Relaxed structures from a DFT study of SF6 adsorbed on bare Mo(110)

They can include metastable forms and reference structures, such as a clean host or a free molecule. Learned potentials proposed many of the starting structures, and made any amorphous part.

A slab (F6Mo64S), relaxed in r2SCAN+rVV10 with the first 32 atoms held:
71
Lattice="10.8912 0 0 -3.6304 10.2683 0 0 0 28" pbc="T T F"
Mo 0.908 1.284 5
Mo 3.63 1.284 5
Mo 6.353 1.284 5
Mo 9.076 1.284 5
Mo 0 3.851 5
Mo 2.723 3.851 5
Mo 5.446 3.851 5
Mo 8.168 3.851 5
Mo -0.908 6.418 5
Mo 1.815 6.418 5
Mo 4.538 6.418 5
Mo 7.261 6.418 5
Mo -1.815 8.985 5
Mo 0.908 8.985 5
Mo 3.63 8.985 5
Mo 6.353 8.985 5
Mo 0 0 7.223
Mo 2.723 0 7.223
Mo 5.446 0 7.223
Mo 8.168 0 7.223
Mo -0.908 2.567 7.223
Mo 1.815 2.567 7.223
Mo 4.538 2.567 7.223
Mo 7.261 2.567 7.223
Mo -1.815 5.134 7.223
Mo 0.908 5.134 7.223
Mo 3.63 5.134 7.223
Mo 6.353 5.134 7.223
Mo -2.723 7.701 7.223
Mo 0 7.701 7.223
Mo 2.723 7.701 7.223
Mo 5.446 7.701 7.223
Mo 0.907 1.282 9.456
Mo 3.63 1.284 9.456
Mo 6.353 1.283 9.454
Mo 9.076 1.284 9.454
Mo 0.001 3.85 9.454
Mo 2.723 3.852 9.456
Mo 5.447 3.851 9.456
Mo 8.169 3.85 9.453
Mo -0.907 6.417 9.453
Mo 1.814 6.418 9.453
Mo 4.538 6.419 9.455
Mo 7.26 6.417 9.455
Mo -1.816 8.983 9.456
Mo 0.907 8.985 9.454
Mo 3.63 8.985 9.453
Mo 6.352 8.984 9.456
Mo 0.001 0.003 11.585
Mo 2.724 0 11.588
Mo 5.446 -0.001 11.588
Mo 8.166 0.004 11.584
Mo -0.908 2.567 11.588
Mo 1.815 2.566 11.589
Mo 4.537 2.564 11.587
Mo 7.261 2.564 11.586
Mo -1.813 5.132 11.584
Mo 0.906 5.133 11.588
Mo 3.625 5.131 11.582
Mo 6.355 5.128 11.585
Mo -2.717 7.701 11.582
Mo 0.001 7.701 11.587
Mo 2.718 7.7 11.583
Mo 5.442 7.704 11.589
F 5.483 7.636 14.621
F 6.155 5.51 14.808
F 7.622 7.17 15.067
S 6.242 6.791 15.733
F 4.86 6.414 16.38
F 6.326 8.071 16.641
F 6.995 5.952 16.827

A slab (F6Mo64S), relaxed in r2SCAN+rVV10 with the first 32 atoms held:
71
Lattice="10.8912 0 0 -3.6304 10.2683 0 0 0 28" pbc="T T F"
Mo 0.908 1.284 5
Mo 3.63 1.284 5
Mo 6.353 1.284 5
Mo 9.076 1.284 5
Mo 0 3.851 5
Mo 2.723 3.851 5
Mo 5.446 3.851 5
Mo 8.168 3.851 5
Mo -0.908 6.418 5
Mo 1.815 6.418 5
Mo 4.538 6.418 5
Mo 7.261 6.418 5
Mo -1.815 8.985 5
Mo 0.908 8.985 5
Mo 3.63 8.985 5
Mo 6.353 8.985 5
Mo 0 0 7.223
Mo 2.723 0 7.223
Mo 5.446 0 7.223
Mo 8.168 0 7.223
Mo -0.908 2.567 7.223
Mo 1.815 2.567 7.223
Mo 4.538 2.567 7.223
Mo 7.261 2.567 7.223
Mo -1.815 5.134 7.223
Mo 0.908 5.134 7.223
Mo 3.63 5.134 7.223
Mo 6.353 5.134 7.223
Mo -2.723 7.701 7.223
Mo 0 7.701 7.223
Mo 2.723 7.701 7.223
Mo 5.446 7.701 7.223
Mo 0.907 1.282 9.456
Mo 3.631 1.283 9.454
Mo 6.352 1.284 9.453
Mo 9.076 1.283 9.455
Mo -0.001 3.849 9.457
Mo 2.722 3.849 9.456
Mo 5.445 3.851 9.454
Mo 8.168 3.851 9.453
Mo -0.907 6.417 9.454
Mo 1.815 6.418 9.456
Mo 4.539 6.419 9.456
Mo 7.261 6.417 9.454
Mo -1.815 8.984 9.453
Mo 0.908 8.984 9.454
Mo 3.631 8.986 9.457
Mo 6.354 8.985 9.455
Mo 2.727 0 11.585
Mo 5.442 0 11.586
Mo 8.164 0 11.585
Mo -0.909 2.571 11.584
Mo 1.819 2.569 11.584
Mo 4.538 2.567 11.588
Mo 7.257 2.57 11.582
Mo -1.816 5.137 11.586
Mo 0.908 5.135 11.589
Mo 3.63 5.134 11.588
Mo 6.353 5.133 11.588
Mo -2.722 7.697 11.585
Mo 0 7.701 11.587
Mo 2.721 7.7 11.588
Mo 5.445 7.697 11.584
Mo -3.625 10.264 11.587
F 10.736 0.081 14.725
F 8.513 0.267 14.856
F 9.789 2.099 14.886
S 9.727 0.768 15.738
F 0.049 1.266 16.604
F 6.036 9.706 16.574
F 8.722 1.451 16.734

A slab (F6Mo64S), relaxed in r2SCAN+rVV10 with the first 32 atoms held:
71
Lattice="10.8912 0 0 -3.6304 10.2683 0 0 0 28" pbc="T T F"
Mo 0.908 1.284 5
Mo 3.63 1.284 5
Mo 6.353 1.284 5
Mo 9.076 1.284 5
Mo 0 3.851 5
Mo 2.723 3.851 5
Mo 5.446 3.851 5
Mo 8.168 3.851 5
Mo -0.908 6.418 5
Mo 1.815 6.418 5
Mo 4.538 6.418 5
Mo 7.261 6.418 5
Mo -1.815 8.985 5
Mo 0.908 8.985 5
Mo 3.63 8.985 5
Mo 6.353 8.985 5
Mo 0 0 7.223
Mo 2.723 0 7.223
Mo 5.446 0 7.223
Mo 8.168 0 7.223
Mo -0.908 2.567 7.223
Mo 1.815 2.567 7.223
Mo 4.538 2.567 7.223
Mo 7.261 2.567 7.223
Mo -1.815 5.134 7.223
Mo 0.908 5.134 7.223
Mo 3.63 5.134 7.223
Mo 6.353 5.134 7.223
Mo -2.723 7.701 7.223
Mo 0 7.701 7.223
Mo 2.723 7.701 7.223
Mo 5.446 7.701 7.223
Mo 0.909 1.285 9.457
Mo 3.631 1.283 9.453
Mo 6.354 1.283 9.454
Mo 9.077 1.284 9.456
Mo 0 3.852 9.456
Mo 2.723 3.851 9.455
Mo 5.446 3.85 9.453
Mo 8.168 3.851 9.454
Mo -0.908 6.418 9.453
Mo 1.814 6.417 9.456
Mo 4.537 6.416 9.457
Mo 7.261 6.418 9.454
Mo -1.816 8.985 9.454
Mo 0.907 8.985 9.453
Mo 3.63 8.984 9.456
Mo 6.353 8.985 9.456
Mo 5.446 0 11.588
Mo 8.169 0 11.588
Mo 1.817 2.562 11.584
Mo 4.542 2.564 11.581
Mo 7.26 2.567 11.588
Mo 9.98 2.565 11.585
Mo 0.902 5.138 11.587
Mo 3.635 5.134 11.585
Mo 6.356 5.134 11.586
Mo 9.072 5.134 11.585
Mo -2.723 7.701 11.588
Mo -0.001 7.705 11.585
Mo 2.723 7.706 11.584
Mo 5.447 7.702 11.588
Mo -0.907 10.265 11.586
Mo 7.26 10.267 11.588
F 1.067 5.038 14.73
F 3.295 4.888 14.83
F 2.047 3.037 14.889
S 2.101 4.373 15.733
F 0.908 3.862 16.619
F 2.153 5.709 16.559
F 3.13 3.712 16.718

A slab (F6Mo64S), relaxed in r2SCAN+rVV10 with the first 32 atoms held:
71
Lattice="10.8912 0 0 -3.6304 10.2683 0 0 0 28" pbc="T T F"
Mo 0.908 1.284 5
Mo 3.63 1.284 5
Mo 6.353 1.284 5
Mo 9.076 1.284 5
Mo 0 3.851 5
Mo 2.723 3.851 5
Mo 5.446 3.851 5
Mo 8.168 3.851 5
Mo -0.908 6.418 5
Mo 1.815 6.418 5
Mo 4.538 6.418 5
Mo 7.261 6.418 5
Mo -1.815 8.985 5
Mo 0.908 8.985 5
Mo 3.63 8.985 5
Mo 6.353 8.985 5
Mo 0 0 7.223
Mo 2.723 0 7.223
Mo 5.446 0 7.223
Mo 8.168 0 7.223
Mo -0.908 2.567 7.223
Mo 1.815 2.567 7.223
Mo 4.538 2.567 7.223
Mo 7.261 2.567 7.223
Mo -1.815 5.134 7.223
Mo 0.908 5.134 7.223
Mo 3.63 5.134 7.223
Mo 6.353 5.134 7.223
Mo -2.723 7.701 7.223
Mo 0 7.701 7.223
Mo 2.723 7.701 7.223
Mo 5.446 7.701 7.223
Mo 3.648 1.275 9.442
Mo 5.457 3.883 9.391
Mo -0.919 6.402 9.443
Mo 7.251 6.417 9.445
Mo -1.837 8.959 9.416
Mo 0.897 8.991 9.437
Mo 6.36 8.988 9.442
Mo 0.924 1.262 9.468
Mo 6.335 1.298 9.493
Mo 9.054 1.297 9.457
Mo -0.004 3.839 9.507
Mo 2.701 3.843 9.481
Mo 8.171 3.848 9.461
Mo 1.81 6.425 9.458
Mo 4.522 6.429 9.477
Mo 3.602 9.013 9.477
Mo 10.777 0.059 11.616
Mo 1.844 2.512 11.618
Mo 4.537 2.682 11.584
Mo 7.153 2.701 11.641
Mo 3.678 5.096 11.626
Mo 6.361 5.126 11.576
Mo 8.964 5.244 11.623
Mo -2.656 7.684 11.586
Mo 0.009 7.667 11.566
Mo 2.576 7.761 11.616
Mo 5.359 7.77 11.598
Mo -0.901 10.205 11.593
Mo 4.618 10.199 11.597
Mo -0.792 2.474 11.655
Mo 0.869 5.244 11.655
Mo 1.735 10.23 11.727
F 7.024 0.893 13.025
F 8.822 3.374 13.059
F 0.66 3.577 13.073
F 2.471 5.961 13.111
F 5.181 6.098 13.053
F -2.558 9.374 13.073
S 3.707 1.295 13.335

A slab (F6Mo64S), relaxed in rev-vdW-DF2 with the first 32 atoms held:
71
Lattice="10.9054 0 0 -3.6351 10.2817 0 0 0 28.0364" pbc="T T F"
Mo 0.909 1.286 5.007
Mo 3.635 1.286 5.007
Mo 6.361 1.286 5.007
Mo 9.088 1.286 5.007
Mo 0 3.856 5.007
Mo 2.727 3.856 5.007
Mo 5.453 3.856 5.007
Mo 8.179 3.856 5.007
Mo -0.909 6.426 5.007
Mo 1.817 6.426 5.007
Mo 4.544 6.426 5.007
Mo 7.27 6.426 5.007
Mo -1.817 8.997 5.007
Mo 0.909 8.997 5.007
Mo 3.635 8.997 5.007
Mo 6.361 8.997 5.007
Mo 0 0 7.232
Mo 2.727 0 7.232
Mo 5.453 0 7.232
Mo 8.179 0 7.232
Mo -0.909 2.57 7.232
Mo 1.817 2.57 7.232
Mo 4.544 2.57 7.232
Mo 7.27 2.57 7.232
Mo -1.817 5.141 7.232
Mo 0.909 5.141 7.232
Mo 3.635 5.141 7.232
Mo 6.361 5.141 7.232
Mo -2.727 7.711 7.232
Mo 0 7.711 7.232
Mo 2.727 7.711 7.232
Mo 5.453 7.711 7.232
Mo 5.451 3.861 9.45
Mo 7.281 6.403 9.42
Mo 0.934 1.282 9.496
Mo 3.64 1.275 9.461
Mo 6.377 1.265 9.474
Mo 9.098 1.276 9.47
Mo -0.002 3.88 9.457
Mo 2.716 3.876 9.46
Mo 8.18 3.859 9.473
Mo -0.913 6.417 9.479
Mo 1.805 6.42 9.46
Mo 4.544 6.43 9.473
Mo -1.83 9 9.481
Mo 0.893 8.999 9.455
Mo 3.62 9.002 9.483
Mo 6.33 9.005 9.497
Mo 4.593 2.639 11.547
Mo 0.089 7.748 11.539
Mo -0.902 2.567 11.595
Mo 1.755 2.646 11.643
Mo 7.262 2.626 11.552
Mo 3.61 5.131 11.574
Mo 6.387 5.179 11.595
Mo 5.522 7.602 11.589
Mo 2.674 7.719 11.603
Mo 8.172 7.682 11.629
Mo 7.23 10.252 11.616
Mo 2.878 0.067 11.731
Mo 5.386 0.089 11.661
Mo 0.954 5.053 11.685
Mo -1.831 5.255 11.673
Mo 8.153 0.042 11.799
F -2.341 9.292 13.044
F 4.203 8.34 13.069
F 6.592 0.27 13.326
F 2.4 1.475 13.266
F -0.425 5.279 13.286
S 9.644 1.036 13.392
F 10.194 0.498 14.96

A slab (F6Mo64S), relaxed in vdW-DF2 with the first 32 atoms held:
71
Lattice="11.1831 0 0 -3.7277 10.5435 0 0 0 28.7504" pbc="T T F"
Mo 0.932 1.318 5.134
Mo 3.727 1.318 5.134
Mo 6.523 1.318 5.134
Mo 9.319 1.318 5.134
Mo 0 3.954 5.134
Mo 2.796 3.954 5.134
Mo 5.592 3.954 5.134
Mo 8.387 3.954 5.134
Mo -0.932 6.59 5.134
Mo 1.864 6.59 5.134
Mo 4.66 6.59 5.134
Mo 7.456 6.59 5.134
Mo -1.864 9.226 5.134
Mo 0.932 9.226 5.134
Mo 3.727 9.226 5.134
Mo 6.523 9.226 5.134
Mo 0 0 7.417
Mo 2.796 0 7.417
Mo 5.592 0 7.417
Mo 8.387 0 7.417
Mo -0.932 2.636 7.417
Mo 1.864 2.636 7.417
Mo 4.66 2.636 7.417
Mo 7.456 2.636 7.417
Mo -1.864 5.272 7.417
Mo 0.932 5.272 7.417
Mo 3.727 5.272 7.417
Mo 6.523 5.272 7.417
Mo -2.796 7.907 7.417
Mo 0 7.907 7.417
Mo 2.796 7.907 7.417
Mo 5.592 7.907 7.417
Mo 0.909 1.333 9.714
Mo 3.731 1.315 9.705
Mo 6.547 1.301 9.72
Mo 9.34 1.303 9.715
Mo 8.411 3.937 9.72
Mo 0 3.955 9.698
Mo 2.799 3.95 9.712
Mo 5.594 3.952 9.704
Mo -0.935 6.595 9.708
Mo 1.864 6.59 9.714
Mo 4.664 6.587 9.712
Mo 7.459 6.587 9.705
Mo -1.887 9.242 9.713
Mo 0.926 9.227 9.708
Mo 3.726 9.225 9.698
Mo 6.502 9.242 9.714
Mo 7.441 2.645 11.849
Mo 2.821 0.007 11.869
Mo 4.664 2.643 11.893
Mo 1.89 2.672 11.865
Mo -1.861 5.297 11.874
Mo 0.945 5.302 11.882
Mo 3.745 5.259 11.901
Mo 6.518 5.265 11.893
Mo 0 7.908 11.894
Mo 2.772 7.886 11.882
Mo 5.566 7.87 11.865
Mo 8.389 7.882 11.869
Mo 1.841 10.533 11.874
Mo 11.169 0.01 11.983
Mo -0.896 2.659 12.029
Mo 4.649 10.502 12.028
F -3.429 10.33 14.046
F 8.201 0.027 14.092
F 10.156 2.803 14.091
S 9.952 0.866 15.433
F 0.021 1.426 16.286
F 8.846 1.643 16.326
F 6.115 10.039 16.281

A slab (F6Mo64S), relaxed in rev-vdW-DF2 with the first 32 atoms held:
71
Lattice="10.9054 0 0 -3.6351 10.2817 0 0 0 28.0364" pbc="T T F"
Mo 0.909 1.286 5.007
Mo 3.635 1.286 5.007
Mo 6.361 1.286 5.007
Mo 9.088 1.286 5.007
Mo 0 3.856 5.007
Mo 2.727 3.856 5.007
Mo 5.453 3.856 5.007
Mo 8.179 3.856 5.007
Mo -0.909 6.426 5.007
Mo 1.817 6.426 5.007
Mo 4.544 6.426 5.007
Mo 7.27 6.426 5.007
Mo -1.817 8.997 5.007
Mo 0.909 8.997 5.007
Mo 3.635 8.997 5.007
Mo 6.361 8.997 5.007
Mo 0 0 7.232
Mo 2.727 0 7.232
Mo 5.453 0 7.232
Mo 8.179 0 7.232
Mo -0.909 2.57 7.232
Mo 1.817 2.57 7.232
Mo 4.544 2.57 7.232
Mo 7.27 2.57 7.232
Mo -1.817 5.141 7.232
Mo 0.909 5.141 7.232
Mo 3.635 5.141 7.232
Mo 6.361 5.141 7.232
Mo -2.727 7.711 7.232
Mo 0 7.711 7.232
Mo 2.727 7.711 7.232
Mo 5.453 7.711 7.232
Mo 5.464 3.889 9.399
Mo -1.841 8.971 9.423
Mo 0.899 9.002 9.449
Mo 0.925 1.266 9.481
Mo 3.649 1.277 9.455
Mo 6.343 1.299 9.506
Mo 9.066 1.301 9.47
Mo -0.002 3.844 9.519
Mo 2.706 3.852 9.495
Mo 8.181 3.853 9.473
Mo -0.919 6.411 9.452
Mo 1.813 6.434 9.467
Mo 4.529 6.439 9.486
Mo 7.259 6.426 9.456
Mo 3.608 9.025 9.486
Mo 6.369 9.002 9.453
Mo 10.79 0.054 11.633
Mo 1.851 2.515 11.639
Mo 4.546 2.687 11.594
Mo 3.675 5.11 11.626
Mo 6.373 5.134 11.594
Mo 8.979 5.243 11.638
Mo -2.658 7.697 11.599
Mo 0.003 7.68 11.582
Mo 2.581 7.769 11.632
Mo 5.364 7.773 11.606
Mo -0.908 10.21 11.598
Mo 4.619 10.214 11.613
Mo -0.812 2.482 11.658
Mo 7.161 2.697 11.653
Mo 0.861 5.243 11.662
Mo 1.739 10.248 11.734
F 7.041 0.878 13.071
F 8.831 3.376 13.097
F 0.692 3.587 13.116
F 2.484 5.989 13.136
F 5.247 6.127 13.104
F -2.616 9.363 13.125
S 3.713 1.286 13.344

A slab (F6Mo64S), relaxed in vdW-DF2 with the first 32 atoms held:
71
Lattice="11.1831 0 0 -3.7277 10.5435 0 0 0 28.7504" pbc="T T F"
Mo 0.932 1.318 5.134
Mo 3.727 1.318 5.134
Mo 6.523 1.318 5.134
Mo 9.319 1.318 5.134
Mo 0 3.954 5.134
Mo 2.796 3.954 5.134
Mo 5.592 3.954 5.134
Mo 8.387 3.954 5.134
Mo -0.932 6.59 5.134
Mo 1.864 6.59 5.134
Mo 4.66 6.59 5.134
Mo 7.456 6.59 5.134
Mo -1.864 9.226 5.134
Mo 0.932 9.226 5.134
Mo 3.727 9.226 5.134
Mo 6.523 9.226 5.134
Mo 0 0 7.417
Mo 2.796 0 7.417
Mo 5.592 0 7.417
Mo 8.387 0 7.417
Mo -0.932 2.636 7.417
Mo 1.864 2.636 7.417
Mo 4.66 2.636 7.417
Mo 7.456 2.636 7.417
Mo -1.864 5.272 7.417
Mo 0.932 5.272 7.417
Mo 3.727 5.272 7.417
Mo 6.523 5.272 7.417
Mo -2.796 7.907 7.417
Mo 0 7.907 7.417
Mo 2.796 7.907 7.417
Mo 5.592 7.907 7.417
Mo 5.618 3.975 9.636
Mo 0.933 1.315 9.72
Mo 3.744 1.311 9.701
Mo 9.308 1.33 9.728
Mo 8.377 3.952 9.728
Mo -0.947 6.578 9.676
Mo 1.846 6.598 9.705
Mo 4.647 6.604 9.732
Mo 7.432 6.601 9.708
Mo -1.893 9.204 9.668
Mo 0.927 9.225 9.672
Mo 6.535 9.224 9.702
Mo 3.695 9.255 9.709
Mo 6.51 1.335 9.759
Mo -0.004 3.944 9.784
Mo 2.786 3.943 9.755
Mo 2.843 0.013 11.827
Mo 4.703 2.766 11.92
Mo 3.764 5.165 11.85
Mo 9.236 5.433 11.885
Mo -2.668 7.916 11.929
Mo -0.03 7.918 11.865
Mo 2.66 7.963 11.93
Mo 5.438 7.963 11.905
Mo 4.728 10.45 11.889
Mo 11.057 0.033 11.978
Mo -0.807 2.442 12.038
Mo 1.883 2.547 11.954
Mo 7.372 2.869 12.007
Mo 6.547 5.275 11.951
Mo 0.81 5.406 11.96
Mo 1.832 10.448 12.035
F 7.17 0.788 13.379
F 0.678 3.692 13.435
F 2.628 6.146 13.408
F 8.96 3.007 13.532
F 5.788 6.567 13.534
F 7.888 9.183 13.56
S 3.768 1.344 13.689
